Relaxed surfaces of YZn3 (Pnma)

Miller indices refer to the conventional cell with roughly a = 6.7 Å, b = 4.4 Å, c = 10.1 Å. A slab's termination, or an adsorbate's site, needn't be the most stable one. Unless it was free, the lattice is the bulk crystal's, which may come from another functional.

A (001) slab (8 Y and 24 Zn atoms), relaxed in r2SCAN:
32
Lattice="4.3553 0 0 0 6.635 0 0 0 33.4686" pbc="T T F"
Y 1.089 1.787 7.699
Zn 3.266 3.834 7.921
Zn 3.266 6.343 8.343
Zn 1.089 4.887 8.624
Zn 3.266 1.82 9.683
Zn 1.089 0.247 10.336
Zn 1.089 2.776 10.633
Y 3.266 4.783 10.915
Y 3.266 1.459 12.627
Zn 1.089 6.102 12.789
Zn 1.089 3.573 13.114
Zn 3.266 5.158 13.81
Zn 1.089 1.504 14.692
Zn 3.266 3.068 15.299
Zn 3.266 0.571 15.711
Y 1.089 5.168 15.81
Y 1.089 1.851 17.659
Zn 3.266 3.888 17.757
Zn 3.266 6.386 18.17
Zn 1.089 4.822 18.777
Zn 3.266 1.84 19.659
Zn 1.089 0.255 20.354
Zn 1.089 2.784 20.68
Y 3.266 4.776 20.841
Y 3.266 1.465 22.553
Zn 1.089 6.094 22.836
Zn 1.089 3.564 23.133
Zn 3.266 5.138 23.786
Zn 1.089 1.57 24.844
Zn 3.266 3.026 25.126
Zn 3.266 0.517 25.547
Y 1.089 5.105 25.77

A (211) slab (20 Y and 60 Zn atoms), relaxed in r2SCAN:
80
Lattice="10.8931 0 0 -3.4826 10.3812 0 0 0 26.9069" pbc="T T F"
Zn 5.274 9.274 7.866
Zn -0.36 9.228 7.964
Zn 1.721 0.933 8.14
Y 6.441 6.406 8.104
Zn 7.152 0.819 8.181
Zn 7.023 3.449 8.266
Zn 9.139 4.885 8.254
Y 0.979 6.348 8.251
Zn 3.867 4.865 8.42
Y 9.844 1.934 8.49
Zn 1.777 3.423 8.496
Zn 7.696 9.391 8.554
Y 4.461 1.842 8.675
Zn 3.734 7.351 8.82
Zn 2.051 9.351 8.775
Zn -1.715 7.277 8.951
Zn -0.042 4.18 10.192
Zn 7.163 2.092 10.416
Zn 5.414 4.028 10.417
Zn 1.346 1.939 10.526
Y 4.652 9.611 10.643
Zn 7.378 7.987 10.67
Zn 5.239 6.636 10.845
Y -0.797 9.528 10.807
Zn 2.097 7.919 10.872
Zn -0.07 6.613 10.993
Y 8.104 5.079 11.077
Y 2.657 4.926 11.232
Zn 5.43 0.21 11.302
Zn 10.86 0.056 11.526
Zn 9.471 2.398 11.481
Zn 3.709 2.159 11.566
Zn -0.251 4.91 12.849
Zn 5.375 5.117 12.818
Zn -1.757 7.228 12.824
Zn 3.69 7.133 12.934
Y 6.438 2.384 13.222
Zn 9.116 0.695 13.299
Y 1.006 2.184 13.438
Zn 3.43 9.788 13.368
Zn 3.98 0.593 13.539
Y 6.405 8.197 13.469
Zn -1.706 9.687 13.608
Y 0.972 7.997 13.685
Zn 3.72 3.248 13.973
Zn 9.167 3.153 14.083
Zn 2.035 5.264 14.089
Zn 7.662 5.471 14.058
Zn 3.701 8.222 15.341
Zn -2.061 7.983 15.426
Zn -3.45 10.326 15.381
Zn 1.98 10.171 15.605
Y 4.753 5.455 15.675
Y -0.693 5.302 15.83
Zn 7.48 3.768 15.914
Zn 5.313 2.462 16.035
Y 8.207 0.853 16.1
Zn 2.172 3.745 16.062
Zn 0.033 2.394 16.237
Y 2.758 0.77 16.264
Zn 6.065 8.442 16.381
Zn 1.996 6.353 16.49
Zn 0.247 8.289 16.491
Zn 7.452 6.201 16.715
Zn 9.126 3.104 17.956
Zn 5.36 1.031 18.132
Zn 3.676 3.03 18.087
Y 2.95 8.539 18.232
Zn -0.285 0.99 18.353
Zn 5.634 6.958 18.411
Y -2.433 8.447 18.417
Zn 3.543 5.516 18.487
Zn 0.388 6.932 18.641
Y 6.432 4.034 18.656
Zn -1.729 5.496 18.653
Zn 0.258 9.562 18.726
Y 0.969 3.975 18.803
Zn 5.69 9.448 18.766
Zn 7.77 1.153 18.943
Zn 2.137 1.107 19.041

A (101) slab (8 Y and 24 Zn atoms), relaxed in r2SCAN:
32
Lattice="4.3553 0 0 0 11.9881 0 0 0 25.582" pbc="T T F"
Zn 3.266 5.356 7.837
Y 1.089 2.81 8.051
Zn 1.089 11.654 8.333
Zn 3.266 7.846 8.386
Zn 1.089 9.116 8.486
Zn 3.266 1.133 9.053
Zn 3.266 3.695 9.72
Y 1.089 6.237 9.712
Y 3.266 10.375 10.16
Zn 1.089 0.84 10.509
Zn 1.089 3.572 11.083
Zn 3.266 7.447 11.362
Zn 1.089 8.756 11.475
Zn 3.266 4.943 11.916
Y 3.266 1.81 12.178
Zn 1.089 11.09 12.402
Zn 3.266 9.214 13.18
Y 1.089 6.506 13.404
Zn 1.089 3.373 13.666
Zn 3.266 11.548 14.107
Zn 1.089 0.869 14.22
Zn 3.266 4.744 14.499
Zn 3.266 7.476 15.073
Y 1.089 9.929 15.422
Y 3.266 2.079 15.87
Zn 1.089 4.621 15.862
Zn 1.089 7.182 16.529
Zn 3.266 11.188 17.096
Zn 1.089 0.47 17.196
Zn 3.266 8.65 17.249
Y 3.266 5.506 17.532
Zn 1.089 2.96 17.745

A (210) slab (16 Y and 48 Zn atoms), relaxed in r2SCAN:
64
Lattice="9.9845 0 0 0 10.9498 0 0 0 24.9189" pbc="T T F"
Zn 1.139 1.54 7.86
Zn 3.853 7.015 7.86
Y 3.478 3.793 8.018
Zn 0.542 3.932 7.972
Y 1.514 9.268 8.018
Zn 4.45 9.407 7.972
Zn 3.515 0.737 8.246
Zn 1.478 6.212 8.246
Zn 6.403 3.359 8.628
Zn 8.574 8.834 8.628
Y 6.635 0.355 8.858
Y 8.342 5.83 8.858
Zn 9.575 0.099 9.298
Zn 8.822 2.74 9.252
Zn 5.401 5.574 9.298
Zn 6.155 8.215 9.252
Zn 4.575 2.031 10.223
Zn 0.417 7.506 10.223
Zn 0.977 4.847 10.409
Zn 4.015 10.321 10.409
Y 1.64 1.783 10.724
Y 3.352 7.258 10.724
Zn 3.516 4.268 10.911
Zn 1.476 9.743 10.911
Zn 8.438 1.272 11.265
Zn 6.538 6.747 11.265
Y 6.635 3.792 11.559
Y 8.342 9.267 11.559
Zn 5.98 0.713 11.946
Zn 8.997 6.188 11.946
Zn 9.554 3.465 12.02
Zn 5.423 8.939 12.02
Zn 0.43 0 12.899
Zn 4.562 5.475 12.899
Zn 4.005 2.751 12.973
Zn 0.987 8.226 12.973
Y 1.643 5.147 13.36
Y 3.349 10.622 13.36
Zn 1.546 2.193 13.653
Zn 3.446 7.668 13.653
Zn 8.508 4.672 14.008
Zn 6.469 10.147 14.008
Y 8.344 1.682 14.195
Y 6.633 7.157 14.195
Zn 5.97 4.093 14.51
Zn 9.007 9.568 14.51
Zn 5.41 1.433 14.695
Zn 9.567 6.908 14.695
Zn 0.409 3.365 15.621
Zn 4.583 8.84 15.621
Zn 1.162 0.725 15.666
Zn 3.83 6.2 15.666
Y 3.349 3.109 16.061
Y 1.643 8.584 16.061
Zn 3.581 0.106 16.291
Zn 1.411 5.581 16.291
Zn 6.47 2.728 16.673
Zn 8.507 8.203 16.673
Zn 5.535 5.007 16.947
Y 8.47 5.147 16.901
Zn 9.442 10.482 16.947
Y 6.507 10.622 16.901
Zn 8.845 1.924 17.059
Zn 6.132 7.399 17.059
